Relaxed surfaces of Y5Cu2 (C2/c)

Miller indices refer to the conventional cell with roughly a = 16.5 Å, b = 6.6 Å, c = 6.9 Å, beta = 95.9°. A slab's termination, or an adsorbate's site, needn't be the most stable one. Unless it was free, the lattice is the bulk crystal's, which may come from another functional.

A (11-2) slab (12 Cu and 30 Y atoms), relaxed in r2SCAN with the first 21 atoms held:
42
Lattice="8.9202 0 0 -3.3963 13.7875 0 0 0 23.3562" pbc="T T F"
Cu 3.918 12.731 6.382
Y -1.736 12.507 6.6
Y 5.156 1.255 6.825
Cu 4.238 4.072 6.751
Y 1.715 2.55 7.21
Y 5.207 6.678 7.223
Y -0.678 8.929 7.354
Y 4.748 10.175 7.539
Y 7.403 3.911 7.626
Y 1.666 6.069 7.848
Y 1.611 11.639 7.914
Cu 2.349 8.795 8.211
Cu 2.968 0.364 8.3
Y 8.133 0.344 8.513
Y 4.207 3.9 9.436
Cu 0.616 4.006 9.512
Cu -2.252 9.367 9.562
Y -1.377 6.607 9.912
Y -1.415 11.968 10.108
Y 5.065 0.333 10.266
Y 4.217 7.945 10.256
Y 0.92 9.253 10.57
Y 1.777 1.665 10.687
Y 4.008 11.437 10.851
Y 7.301 3.011 11.023
Cu 8.323 0.24 11.41
Cu 5.314 5.64 11.501
Y 1.672 5.691 11.536
Y -2.171 9.233 12.343
Cu 2.981 9.264 12.582
Cu 3.664 0.783 12.68
Y 0.966 11.727 12.944
Y 4.25 3.529 13.055
Y 7.452 5.707 13.309
Y -2.13 13.198 13.393
Y 6.644 0.642 13.538
Y 0.703 2.895 13.726
Y 4.198 7.081 13.696
Y 0.794 8.361 14.066
Cu 1.675 5.525 14.203
Y 4.334 10.849 14.319
Cu -1.347 10.619 14.484

A (11-2) slab with CO2H added as an adsorbate (1 C, 12 Cu, 1 H, 2 O and 30 Y atoms), relaxed in r2SCAN with the first 21 atoms held:
46
Lattice="8.9202 0 0 -3.3963 13.7875 0 0 0 23.3562" pbc="T T F"
Cu 3.918 12.731 6.382
Y -1.736 12.507 6.6
Y 5.156 1.255 6.825
Cu 4.238 4.072 6.751
Y 1.715 2.55 7.21
Y 5.207 6.678 7.223
Y -0.678 8.929 7.354
Y 4.748 10.175 7.539
Y 7.403 3.911 7.626
Y 1.666 6.069 7.848
Y 1.611 11.639 7.914
Cu 2.349 8.795 8.211
Cu 2.968 0.364 8.3
Y 8.133 0.344 8.513
Y 4.207 3.9 9.436
Cu 0.616 4.006 9.512
Cu -2.252 9.367 9.562
Y -1.377 6.607 9.912
Y -1.415 11.968 10.108
Y 5.065 0.333 10.266
Y 4.217 7.945 10.256
Y 0.932 9.236 10.546
Y 1.762 1.665 10.7
Y 4.022 11.42 10.861
Y 7.304 3.018 11.018
Cu 8.256 0.227 11.424
Cu 5.3 5.65 11.508
Y 1.66 5.696 11.537
Y -2.151 9.228 12.323
Cu 3.712 0.81 12.68
Cu 3.033 9.392 12.654
Y 0.962 11.717 12.865
Y 4.194 3.568 13.088
Y 7.444 5.711 13.32
Y -2.114 13.289 13.461
Y 6.644 0.737 13.681
Y 4.205 7.13 13.687
Y 0.607 2.801 13.837
Y 0.804 8.369 14.029
Cu 1.67 5.497 14.2
Cu -1.23 10.608 14.432
Y 4.505 11.115 14.442
O -0.092 0.87 14.737
O 3.809 13.046 15.266
C 5.191 13.378 15.388
H 5.445 13.496 16.446

A (11-2) slab with CO2H added as an adsorbate (1 C, 12 Cu, 1 H, 2 O and 30 Y atoms), relaxed in r2SCAN with the first 21 atoms held:
46
Lattice="8.9202 0 0 -3.3963 13.7875 0 0 0 23.3562" pbc="T T F"
Cu 3.918 12.731 6.382
Y -1.736 12.507 6.6
Y 5.156 1.255 6.825
Cu 4.238 4.072 6.751
Y 1.715 2.55 7.21
Y 5.207 6.678 7.223
Y -0.678 8.929 7.354
Y 4.748 10.175 7.539
Y 7.403 3.911 7.626
Y 1.666 6.069 7.848
Y 1.611 11.639 7.914
Cu 2.349 8.795 8.211
Cu 2.968 0.364 8.3
Y 8.133 0.344 8.513
Y 4.207 3.9 9.436
Cu 0.616 4.006 9.512
Cu -2.252 9.367 9.562
Y -1.377 6.607 9.912
Y -1.415 11.968 10.108
Y 5.065 0.333 10.266
Y 4.217 7.945 10.256
Y 0.927 9.254 10.588
Y 1.712 1.633 10.676
Y 4.012 11.42 10.895
Y 7.314 3.051 10.961
Cu 5.317 5.616 11.34
Cu 8.172 0.308 11.459
Y 1.707 5.701 11.52
Y -2.195 9.199 12.352
Cu 3.038 9.146 12.6
Cu 3.525 0.736 12.661
Y 4.167 3.49 13.044
Y 0.972 11.764 12.955
Y 7.475 5.666 13.267
Y -2.269 13.159 13.352
Y 6.536 1.008 13.626
O 7.383 3.284 13.644
Y 0.694 2.887 13.751
Y 4.297 6.848 13.756
Y 0.827 8.347 14.078
Cu 1.666 5.504 14.156
O 5.621 4.739 14.31
Y 4.317 10.704 14.373
C 6.157 3.432 14.494
Cu -1.362 10.62 14.469
H 6.491 3.335 15.538

A (30-1) slab with CO2H added as an adsorbate (1 C, 16 Cu, 1 H, 2 O and 40 Y atoms), relaxed in r2SCAN with the first 28 atoms held:
60
Lattice="6.5813 0 0 0 25.0921 0 0 0 23.0053" pbc="T T F"
Y 3.53 8.856 6.491
Y 6.342 21.402 6.491
Y 0.801 11.879 6.672
Y 2.489 24.425 6.672
Y 6.015 1.404 6.801
Y 3.857 13.95 6.801
Cu 4.701 11.315 6.988
Cu 5.171 23.861 6.988
Cu 5.326 4.263 7.078
Cu 4.546 16.809 7.078
Y 0.53 6.491 7.214
Y 2.76 19.037 7.214
Y 2.638 3.203 7.383
Y 0.653 15.749 7.383
Y 3.917 6.262 8.787
Cu 2.1 8.531 8.835
Y 6.01 9.368 8.775
Y 5.955 18.809 8.787
Cu 1.19 21.077 8.835
Y 3.862 21.914 8.775
Cu 1.33 1.293 8.953
Cu 1.96 13.839 8.953
Y 2.977 11.206 9.116
Y 0.314 23.752 9.116
Y 6.291 3.657 9.526
Y 3.581 16.203 9.526
Y 4.027 0.606 9.623
Y 5.845 13.152 9.623
Y 0.757 6.758 10.863
Y 0.223 16.254 10.883
Y 2.53 19.267 10.916
Y 3.001 3.714 10.981
Y 3.667 8.717 11.403
Y 6.233 21.229 11.382
Cu 4.627 6.079 11.558
Cu 4.561 11.353 11.595
Cu 5.203 18.563 11.588
Y 0.63 1.106 11.719
Y 0.615 10.496 11.73
Y 2.714 23.073 11.723
Cu 5.383 23.926 11.659
Y 2.816 13.671 11.805
Y 5.938 4.171 13.121
Y 3.819 0.874 13.281
Y 6.058 13.477 13.33
Cu 1.152 15.864 13.255
Cu 2.05 3.128 13.43
Y 4.018 16.47 13.385
Cu 1.397 21.153 13.5
Cu 1.985 8.71 13.59
Y 2.715 6.021 13.704
Y 0.492 18.576 13.719
Y 5.854 7.986 13.799
Y 4.064 20.562 13.838
Y 0.222 23.597 14.004
Y 3.33 11.276 14.132
C 3.717 13.816 14.103
O 4.569 12.961 14.829
O 3.345 14.922 15.04
H 2.378 14.917 15.143

A (30-1) slab with CO2H added as an adsorbate (1 C, 16 Cu, 1 H, 2 O and 40 Y atoms), relaxed in r2SCAN with the first 28 atoms held:
60
Lattice="6.5813 0 0 0 25.0921 0 0 0 23.0053" pbc="T T F"
Y 3.53 8.856 6.491
Y 6.342 21.402 6.491
Y 0.801 11.879 6.672
Y 2.489 24.425 6.672
Y 6.015 1.404 6.801
Y 3.857 13.95 6.801
Cu 4.701 11.315 6.988
Cu 5.171 23.861 6.988
Cu 5.326 4.263 7.078
Cu 4.546 16.809 7.078
Y 0.53 6.491 7.214
Y 2.76 19.037 7.214
Y 2.638 3.203 7.383
Y 0.653 15.749 7.383
Y 3.917 6.262 8.787
Cu 2.1 8.531 8.835
Y 6.01 9.368 8.775
Y 5.955 18.809 8.787
Cu 1.19 21.077 8.835
Y 3.862 21.914 8.775
Cu 1.33 1.293 8.953
Cu 1.96 13.839 8.953
Y 2.977 11.206 9.116
Y 0.314 23.752 9.116
Y 6.291 3.657 9.526
Y 3.581 16.203 9.526
Y 4.027 0.606 9.623
Y 5.845 13.152 9.623
Y 0.753 6.741 10.877
Y 0.262 16.267 10.912
Y 2.57 19.298 10.895
Y 3.011 3.684 10.97
Y 3.64 8.658 11.357
Y 6.3 21.254 11.374
Cu 4.643 6.037 11.547
Cu 4.551 11.291 11.513
Cu 5.269 18.624 11.561
Y 0.627 1.096 11.711
Y 2.72 23.125 11.687
Cu 5.402 23.912 11.69
Y 0.596 10.523 11.775
Y 2.721 13.656 11.854
Y 5.938 4.133 13.129
Y 4.006 16.605 13.244
Y 3.83 0.853 13.297
Cu 1.181 15.744 13.318
Cu 2.047 3.079 13.421
Y 5.883 13.472 13.36
Cu 1.904 8.54 13.482
Cu 1.445 21.17 13.493
Y 2.746 5.923 13.704
Y 0.558 18.575 13.677
Y 5.81 7.95 13.819
Y 4.117 20.699 13.797
Y 3.293 10.969 14.021
C 3.771 14.463 14.012
Y 0.294 23.613 14.018
O 3.723 13.102 14.172
O 3.545 15.198 15.252
H 2.591 15.182 15.456

A (30-1) slab (16 Cu and 40 Y atoms), relaxed in r2SCAN with the first 28 atoms held:
56
Lattice="6.5813 0 0 0 25.0921 0 0 0 23.0053" pbc="T T F"
Y 3.53 8.856 6.491
Y 6.342 21.402 6.491
Y 0.801 11.879 6.672
Y 2.489 24.425 6.672
Y 6.015 1.404 6.801
Y 3.857 13.95 6.801
Cu 4.701 11.315 6.988
Cu 5.171 23.861 6.988
Cu 5.326 4.263 7.078
Cu 4.546 16.809 7.078
Y 0.53 6.491 7.214
Y 2.76 19.037 7.214
Y 2.638 3.203 7.383
Y 0.653 15.749 7.383
Y 3.917 6.262 8.787
Cu 2.1 8.531 8.835
Y 6.01 9.368 8.775
Y 5.955 18.809 8.787
Cu 1.19 21.077 8.835
Y 3.862 21.914 8.775
Cu 1.33 1.293 8.953
Cu 1.96 13.839 8.953
Y 2.977 11.206 9.116
Y 0.314 23.752 9.116
Y 6.291 3.657 9.526
Y 3.581 16.203 9.526
Y 4.027 0.606 9.623
Y 5.845 13.152 9.623
Y 0.737 6.753 10.879
Y 2.554 19.304 10.879
Y 2.994 3.698 10.982
Y 0.293 16.253 10.982
Y 3.607 8.696 11.388
Y 6.268 21.248 11.388
Cu 4.617 6.06 11.555
Cu 5.251 18.615 11.553
Y 0.624 1.093 11.72
Y 0.568 10.537 11.736
Cu 4.479 11.378 11.664
Y 2.651 13.643 11.722
Y 2.718 23.085 11.724
Cu 5.391 23.92 11.675
Y 5.928 4.152 13.119
Y 3.935 16.71 13.119
Y 3.821 0.862 13.29
Y 6.03 13.431 13.28
Cu 2.032 3.091 13.436
Cu 1.26 15.64 13.435
Cu 1.895 8.591 13.529
Cu 1.408 21.132 13.51
Y 2.715 5.954 13.707
Y 0.558 18.501 13.71
Y 5.785 8.012 13.824
Y 4.087 20.573 13.825
Y 3.072 11.04 14.014
Y 0.247 23.594 14.014

A (30-1) slab with CO2H added as an adsorbate (1 C, 16 Cu, 1 H, 2 O and 40 Y atoms), relaxed in r2SCAN with the first 28 atoms held:
60
Lattice="6.5813 0 0 0 25.0921 0 0 0 23.0053" pbc="T T F"
Y 3.53 8.856 6.491
Y 6.342 21.402 6.491
Y 0.801 11.879 6.672
Y 2.489 24.425 6.672
Y 6.015 1.404 6.801
Y 3.857 13.95 6.801
Cu 4.701 11.315 6.988
Cu 5.171 23.861 6.988
Cu 5.326 4.263 7.078
Cu 4.546 16.809 7.078
Y 0.53 6.491 7.214
Y 2.76 19.037 7.214
Y 2.638 3.203 7.383
Y 0.653 15.749 7.383
Y 3.917 6.262 8.787
Cu 2.1 8.531 8.835
Y 6.01 9.368 8.775
Y 5.955 18.809 8.787
Cu 1.19 21.077 8.835
Y 3.862 21.914 8.775
Cu 1.33 1.293 8.953
Cu 1.96 13.839 8.953
Y 2.977 11.206 9.116
Y 0.314 23.752 9.116
Y 6.291 3.657 9.526
Y 3.581 16.203 9.526
Y 4.027 0.606 9.623
Y 5.845 13.152 9.623
Y 2.991 3.722 10.947
Y 0.751 6.77 10.894
Y 2.524 19.287 10.872
Y 0.281 16.238 10.971
Y 3.631 8.711 11.384
Y 6.206 21.238 11.371
Cu 4.628 6.062 11.544
Cu 5.233 18.595 11.552
Cu 5.338 23.915 11.598
Y 0.589 10.557 11.706
Cu 4.492 11.384 11.671
Y 2.669 13.65 11.71
Y 2.74 22.999 11.739
Y 0.559 1.093 11.909
Y 3.947 16.673 13.13
Y 5.96 4.129 13.157
Y 6.064 13.402 13.296
Cu 2.286 3.29 13.434
Cu 1.247 15.643 13.417
Y 3.929 0.901 13.469
Cu 1.903 8.652 13.519
Cu 1.399 21.116 13.488
O 5.926 1.952 13.691
Y 2.798 6.072 13.717
Y 0.563 18.499 13.705
Y 5.815 8.106 13.837
Y 4.06 20.431 13.802
Y 3.051 11.089 14.014
Y 6.531 23.546 14.106
C 6.514 0.918 14.502
O 5.437 0.126 14.989
H 0.464 1.394 15.334

A (30-1) slab with CO2H added as an adsorbate (1 C, 16 Cu, 1 H, 2 O and 40 Y atoms), relaxed in r2SCAN with the first 28 atoms held:
60
Lattice="6.5813 0 0 0 25.0921 0 0 0 23.0053" pbc="T T F"
Y 3.53 8.856 6.491
Y 6.342 21.402 6.491
Y 0.801 11.879 6.672
Y 2.489 24.425 6.672
Y 6.015 1.404 6.801
Y 3.857 13.95 6.801
Cu 4.701 11.315 6.988
Cu 5.171 23.861 6.988
Cu 5.326 4.263 7.078
Cu 4.546 16.809 7.078
Y 0.53 6.491 7.214
Y 2.76 19.037 7.214
Y 2.638 3.203 7.383
Y 0.653 15.749 7.383
Y 3.917 6.262 8.787
Cu 2.1 8.531 8.835
Y 6.01 9.368 8.775
Y 5.955 18.809 8.787
Cu 1.19 21.077 8.835
Y 3.862 21.914 8.775
Cu 1.33 1.293 8.953
Cu 1.96 13.839 8.953
Y 2.977 11.206 9.116
Y 0.314 23.752 9.116
Y 6.291 3.657 9.526
Y 3.581 16.203 9.526
Y 4.027 0.606 9.623
Y 5.845 13.152 9.623
Y 0.738 6.747 10.88
Y 2.468 19.286 10.859
Y 3 3.701 10.978
Y 0.266 16.26 11.013
Y 3.605 8.692 11.384
Y 6.18 21.213 11.389
Cu 5.143 18.569 11.481
Cu 4.623 6.058 11.558
Y 0.643 1.098 11.721
Y 0.575 10.516 11.71
Cu 4.479 11.362 11.675
Y 2.672 13.632 11.713
Cu 5.373 23.915 11.652
Y 2.704 23.036 11.754
Y 5.938 4.15 13.123
Y 3.834 0.842 13.277
Y 6.052 13.349 13.293
Cu 2.054 3.09 13.431
Cu 1.254 15.534 13.388
Y 4.033 16.742 13.353
Cu 1.341 21.045 13.408
Cu 1.882 8.571 13.51
Y 2.724 5.947 13.711
Y 5.779 8.022 13.822
Y 3.024 11.031 14.009
Y 4.114 20.329 13.977
Y 0.214 23.565 13.985
Y 0.688 18.327 14.054
O 2.841 18.123 14.75
O 5.132 18.21 14.8
C 3.943 18.646 15.512
H 3.938 18.26 16.533

A (20-1) slab with F added as an adsorbate (8 Cu, 1 F and 20 Y atoms), relaxed in r2SCAN with the first 14 atoms held:
29
Lattice="6.5813 0 0 3.2907 10.2065 0 0 0 24.9344" pbc="T T F"
Y 5.863 8.015 6.403
Cu 7.823 5.937 6.521
Y 7.181 3.011 6.989
Y 3.944 4.973 7.199
Y 3.921 1.129 7.282
Cu 1.27 0.266 7.496
Y 2.715 8.276 7.732
Y 7.029 5.876 9.102
Cu 5.327 3.542 9.151
Y 6.264 0.99 9.794
Y 5.865 9.256 9.8
Y 2.622 3.002 9.924
Cu 8.535 8.644 10.382
Y 3.732 6.336 10.556
Y 6.15 3.887 11.904
Cu 1.344 1.586 12.056
Y 7.293 7.22 12.55
Y 4.018 0.923 12.66
Y 3.663 9.221 12.653
Cu 4.603 6.634 13.187
Y 2.892 4.338 13.309
Y 7.157 1.936 14.722
Cu 8.599 9.905 14.947
Y 5.901 5.368 15.342
Y 5.953 8.985 15.304
Y 2.844 7.202 15.452
Cu 1.993 4.346 15.827
Y 3.962 2.244 15.972
F 4.941 7.223 16.442

A (20-1) slab with F added as an adsorbate (8 Cu, 1 F and 20 Y atoms), relaxed in r2SCAN with the first 14 atoms held:
29
Lattice="6.5813 0 0 3.2907 10.2065 0 0 0 24.9344" pbc="T T F"
Y 5.863 8.015 6.403
Cu 7.823 5.937 6.521
Y 7.181 3.011 6.989
Y 3.944 4.973 7.199
Y 3.921 1.129 7.282
Cu 1.27 0.266 7.496
Y 2.715 8.276 7.732
Y 7.029 5.876 9.102
Cu 5.327 3.542 9.151
Y 6.264 0.99 9.794
Y 5.865 9.256 9.8
Y 2.622 3.002 9.924
Cu 8.535 8.644 10.382
Y 3.732 6.336 10.556
Y 6.132 3.864 11.905
Cu 1.319 1.554 12.042
Y 7.233 7.193 12.419
Y 3.984 0.926 12.657
Y 3.587 9.183 12.675
Y 2.848 4.35 13.333
Cu 4.566 6.668 13.383
Y 0.63 1.892 14.705
Cu 8.566 9.925 14.906
Y 5.944 5.252 15.336
Y 5.961 8.879 15.252
Y 2.492 7.115 15.47
Cu 2.088 4.137 15.903
Y 4.047 2.116 16.001
F 6.891 7.115 16.378

A (11-2) slab with F added as an adsorbate (12 Cu, 1 F and 30 Y atoms), relaxed in r2SCAN with the first 21 atoms held:
43
Lattice="8.9202 0 0 -3.3963 13.7875 0 0 0 23.3562" pbc="T T F"
Cu 3.918 12.731 6.382
Y -1.736 12.507 6.6
Y 5.156 1.255 6.825
Cu 4.238 4.072 6.751
Y 1.715 2.55 7.21
Y 5.207 6.678 7.223
Y -0.678 8.929 7.354
Y 4.748 10.175 7.539
Y 7.403 3.911 7.626
Y 1.666 6.069 7.848
Y 1.611 11.639 7.914
Cu 2.349 8.795 8.211
Cu 2.968 0.364 8.3
Y 8.133 0.344 8.513
Y 4.207 3.9 9.436
Cu 0.616 4.006 9.512
Cu -2.252 9.367 9.562
Y -1.377 6.607 9.912
Y -1.415 11.968 10.108
Y 5.065 0.333 10.266
Y 4.217 7.945 10.256
Y 0.923 9.248 10.571
Y 1.793 1.671 10.682
Y 4.012 11.439 10.847
Y 7.299 3.01 11.017
Cu 8.343 0.243 11.406
Cu 5.32 5.616 11.368
Y 1.697 5.677 11.53
Y -2.178 9.212 12.337
Cu 2.967 9.277 12.567
Cu 3.686 0.851 12.691
Y 0.966 11.736 12.942
Y 4.358 3.596 13.17
Y 7.374 5.653 13.384
Y -2.107 13.216 13.395
Y 6.663 0.638 13.523
Y 0.73 2.908 13.7
Y 4.17 7.072 13.711
Y 0.763 8.371 14.061
Cu 1.562 5.573 14.194
Y 4.345 10.837 14.311
F 5.379 5.262 14.464
Cu -1.353 10.631 14.464

A (11-2) slab with F added as an adsorbate (12 Cu, 1 F and 30 Y atoms), relaxed in r2SCAN with the first 21 atoms held:
43
Lattice="8.9202 0 0 -3.3963 13.7875 0 0 0 23.3562" pbc="T T F"
Cu 3.918 12.731 6.382
Y -1.736 12.507 6.6
Y 5.156 1.255 6.825
Cu 4.238 4.072 6.751
Y 1.715 2.55 7.21
Y 5.207 6.678 7.223
Y -0.678 8.929 7.354
Y 4.748 10.175 7.539
Y 7.403 3.911 7.626
Y 1.666 6.069 7.848
Y 1.611 11.639 7.914
Cu 2.349 8.795 8.211
Cu 2.968 0.364 8.3
Y 8.133 0.344 8.513
Y 4.207 3.9 9.436
Cu 0.616 4.006 9.512
Cu -2.252 9.367 9.562
Y -1.377 6.607 9.912
Y -1.415 11.968 10.108
Y 5.065 0.333 10.266
Y 4.217 7.945 10.256
Y 0.919 9.27 10.568
Y 1.775 1.656 10.685
Y 4.016 11.435 10.87
Y 7.309 3.003 11.016
Cu 8.315 0.226 11.385
Cu 5.314 5.634 11.495
Y 1.679 5.721 11.519
Y -2.173 9.202 12.328
Cu 2.977 9.232 12.563
Cu 3.666 0.774 12.695
Y 0.988 11.769 12.981
Y 4.266 3.506 13.059
Y 7.453 5.706 13.304
Y -2.17 13.266 13.448
Y 6.752 0.681 13.581
Y 0.699 2.912 13.712
Y 4.191 7.044 13.697
Y 0.782 8.381 14.052
Cu 1.656 5.533 14.202
Y 4.35 10.725 14.319
Cu -1.361 10.673 14.425
F -0.073 0.999 14.684

A (30-1) slab with F added as an adsorbate (16 Cu, 1 F and 40 Y atoms), relaxed in r2SCAN with the first 28 atoms held:
57
Lattice="6.5813 0 0 0 25.0921 0 0 0 23.0053" pbc="T T F"
Y 3.53 8.856 6.491
Y 6.342 21.402 6.491
Y 0.801 11.879 6.672
Y 2.489 24.425 6.672
Y 6.015 1.404 6.801
Y 3.857 13.95 6.801
Cu 4.701 11.315 6.988
Cu 5.171 23.861 6.988
Cu 5.326 4.263 7.078
Cu 4.546 16.809 7.078
Y 0.53 6.491 7.214
Y 2.76 19.037 7.214
Y 2.638 3.203 7.383
Y 0.653 15.749 7.383
Y 3.917 6.262 8.787
Cu 2.1 8.531 8.835
Y 6.01 9.368 8.775
Y 5.955 18.809 8.787
Cu 1.19 21.077 8.835
Y 3.862 21.914 8.775
Cu 1.33 1.293 8.953
Cu 1.96 13.839 8.953
Y 2.977 11.206 9.116
Y 0.314 23.752 9.116
Y 6.291 3.657 9.526
Y 3.581 16.203 9.526
Y 4.027 0.606 9.623
Y 5.845 13.152 9.623
Y 0.776 6.747 10.909
Y 2.551 19.303 10.873
Y 3.051 3.7 10.978
Y 0.296 16.244 10.977
Y 3.654 8.684 11.396
Y 6.264 21.255 11.39
Cu 4.672 6.045 11.456
Cu 5.25 18.614 11.551
Y 0.612 1.131 11.733
Y 0.576 10.51 11.745
Cu 4.494 11.37 11.666
Y 2.671 13.619 11.731
Y 2.714 23.11 11.739
Cu 5.385 23.94 11.664
Y 3.944 16.699 13.113
Y 3.81 0.939 13.292
Y 5.912 4.272 13.256
Y 6.056 13.401 13.288
Cu 1.982 3.168 13.396
Cu 1.257 15.64 13.422
Cu 1.866 8.504 13.487
Cu 1.399 21.153 13.516
Y 2.824 5.933 13.713
Y 0.572 18.506 13.696
Y 4.078 20.569 13.816
Y 5.786 7.88 13.899
Y 3.076 10.956 14.011
Y 0.211 23.606 14.012
F 4.925 5.868 14.706

A (30-1) slab with F added as an adsorbate (16 Cu, 1 F and 40 Y atoms), relaxed in r2SCAN with the first 28 atoms held:
57
Lattice="6.5813 0 0 0 25.0921 0 0 0 23.0053" pbc="T T F"
Y 3.53 8.856 6.491
Y 6.342 21.402 6.491
Y 0.801 11.879 6.672
Y 2.489 24.425 6.672
Y 6.015 1.404 6.801
Y 3.857 13.95 6.801
Cu 4.701 11.315 6.988
Cu 5.171 23.861 6.988
Cu 5.326 4.263 7.078
Cu 4.546 16.809 7.078
Y 0.53 6.491 7.214
Y 2.76 19.037 7.214
Y 2.638 3.203 7.383
Y 0.653 15.749 7.383
Y 3.917 6.262 8.787
Cu 2.1 8.531 8.835
Y 6.01 9.368 8.775
Y 5.955 18.809 8.787
Cu 1.19 21.077 8.835
Y 3.862 21.914 8.775
Cu 1.33 1.293 8.953
Cu 1.96 13.839 8.953
Y 2.977 11.206 9.116
Y 0.314 23.752 9.116
Y 6.291 3.657 9.526
Y 3.581 16.203 9.526
Y 4.027 0.606 9.623
Y 5.845 13.152 9.623
Y 0.744 6.749 10.879
Y 2.531 19.305 10.862
Y 3.018 3.699 10.992
Y 0.285 16.25 10.977
Y 3.605 8.702 11.389
Y 6.22 21.274 11.39
Cu 4.619 6.068 11.55
Cu 5.237 18.626 11.546
Cu 5.371 23.943 11.646
Y 0.632 1.107 11.694
Y 0.567 10.536 11.73
Cu 4.478 11.379 11.671
Y 2.657 13.646 11.722
Y 2.692 23.098 11.74
Y 5.944 4.186 13.115
Y 3.933 16.716 13.119
Y 6.047 13.416 13.287
Cu 2.049 3.072 13.438
Cu 1.239 15.664 13.427
Y 3.864 0.803 13.507
Cu 1.887 8.578 13.514
Cu 1.34 21.198 13.547
Y 2.725 5.941 13.714
Y 0.558 18.536 13.695
Y 5.785 8.009 13.825
Y 4.03 20.528 13.79
Y 3.052 11.041 14.013
Y 0.025 23.668 14.114
F 5.078 24.922 15.051

A (20-1) slab with H added as an adsorbate (8 Cu, 1 H and 20 Y atoms), relaxed in r2SCAN with the first 14 atoms held:
29
Lattice="6.5813 0 0 3.2907 10.2065 0 0 0 24.9344" pbc="T T F"
Y 5.863 8.015 6.403
Cu 7.823 5.937 6.521
Y 7.181 3.011 6.989
Y 3.944 4.973 7.199
Y 3.921 1.129 7.282
Cu 1.27 0.266 7.496
Y 2.715 8.276 7.732
Y 7.029 5.876 9.102
Cu 5.327 3.542 9.151
Y 6.264 0.99 9.794
Y 5.865 9.256 9.8
Y 2.622 3.002 9.924
Cu 8.535 8.644 10.382
Y 3.732 6.336 10.556
Y 6.145 3.885 11.899
Cu 1.339 1.586 12.051
Y 7.299 7.218 12.541
Y 4.01 0.924 12.67
Y 3.654 9.227 12.651
Cu 4.608 6.657 13.204
Y 2.892 4.336 13.311
Y 7.168 1.946 14.715
Cu 8.614 9.923 14.947
Y 5.902 5.364 15.32
Y 5.96 8.973 15.28
Y 2.875 7.201 15.445
Cu 2.022 4.327 15.847
Y 3.989 2.246 15.986
H 4.965 7.207 16.366

A (20-1) slab with H added as an adsorbate (8 Cu, 1 H and 20 Y atoms), relaxed in r2SCAN with the first 14 atoms held:
29
Lattice="6.5813 0 0 3.2907 10.2065 0 0 0 24.9344" pbc="T T F"
Y 5.863 8.015 6.403
Cu 7.823 5.937 6.521
Y 7.181 3.011 6.989
Y 3.944 4.973 7.199
Y 3.921 1.129 7.282
Cu 1.27 0.266 7.496
Y 2.715 8.276 7.732
Y 7.029 5.876 9.102
Cu 5.327 3.542 9.151
Y 6.264 0.99 9.794
Y 5.865 9.256 9.8
Y 2.622 3.002 9.924
Cu 8.535 8.644 10.382
Y 3.732 6.336 10.556
Y 6.144 3.862 11.895
Cu 1.329 1.555 12.029
Y 7.24 7.18 12.461
Y 3.996 0.933 12.66
Y 3.595 9.196 12.67
Y 2.874 4.333 13.327
Cu 4.519 6.663 13.335
Y 0.662 1.92 14.685
Cu 8.594 9.972 14.92
Y 6.025 8.846 15.238
Y 6.011 5.343 15.302
Y 2.48 7.144 15.469
Cu 2.079 4.158 15.908
Y 4.085 2.152 15.995
H 6.926 7.135 16.374

A (20-1) slab with CH3 added as an adsorbate (1 C, 8 Cu, 3 H and 20 Y atoms), relaxed in r2SCAN with the first 14 atoms held:
32
Lattice="6.5813 0 0 3.2907 10.2065 0 0 0 24.9344" pbc="T T F"
Y 5.863 8.015 6.403
Cu 7.823 5.937 6.521
Y 7.181 3.011 6.989
Y 3.944 4.973 7.199
Y 3.921 1.129 7.282
Cu 1.27 0.266 7.496
Y 2.715 8.276 7.732
Y 7.029 5.876 9.102
Cu 5.327 3.542 9.151
Y 6.264 0.99 9.794
Y 5.865 9.256 9.8
Y 2.622 3.002 9.924
Cu 8.535 8.644 10.382
Y 3.732 6.336 10.556
Y 6.145 3.882 11.896
Cu 1.342 1.583 12.051
Y 7.299 7.206 12.542
Y 4.01 0.923 12.662
Y 3.648 9.228 12.656
Cu 4.61 6.661 13.212
Y 2.887 4.334 13.304
Y 7.159 1.939 14.714
Cu 8.596 9.908 14.94
Y 5.905 5.355 15.312
Y 5.949 8.955 15.285
Y 2.879 7.19 15.438
Cu 2.004 4.332 15.831
Y 3.967 2.241 15.966
C 4.975 7.226 17.083
H 5.843 6.692 17.513
H 4.128 6.77 17.629
H 5.056 8.218 17.569

A (11-2) slab with H added as an adsorbate (12 Cu, 1 H and 30 Y atoms), relaxed in r2SCAN with the first 21 atoms held:
43
Lattice="8.9202 0 0 -3.3963 13.7875 0 0 0 23.3562" pbc="T T F"
Cu 3.918 12.731 6.382
Y -1.736 12.507 6.6
Y 5.156 1.255 6.825
Cu 4.238 4.072 6.751
Y 1.715 2.55 7.21
Y 5.207 6.678 7.223
Y -0.678 8.929 7.354
Y 4.748 10.175 7.539
Y 7.403 3.911 7.626
Y 1.666 6.069 7.848
Y 1.611 11.639 7.914
Cu 2.349 8.795 8.211
Cu 2.968 0.364 8.3
Y 8.133 0.344 8.513
Y 4.207 3.9 9.436
Cu 0.616 4.006 9.512
Cu -2.252 9.367 9.562
Y -1.377 6.607 9.912
Y -1.415 11.968 10.108
Y 5.065 0.333 10.266
Y 4.217 7.945 10.256
Y 0.925 9.253 10.57
Y 1.791 1.667 10.685
Y 4.015 11.437 10.845
Y 7.308 3.003 11.007
Cu 8.341 0.237 11.41
Cu 5.32 5.622 11.381
Y 1.677 5.686 11.53
Y -2.171 9.207 12.331
Cu 2.981 9.263 12.579
Cu 3.693 0.845 12.688
Y 0.975 11.734 12.94
Y 4.356 3.606 13.14
Y 7.366 5.655 13.358
Y -2.103 13.221 13.393
Y 6.667 0.65 13.53
Y 0.726 2.914 13.707
Y 4.204 7.039 13.692
Y 0.77 8.369 14.064
Cu 1.612 5.563 14.193
Y 4.36 10.846 14.302
H 5.386 5.245 14.367
Cu -1.346 10.635 14.451
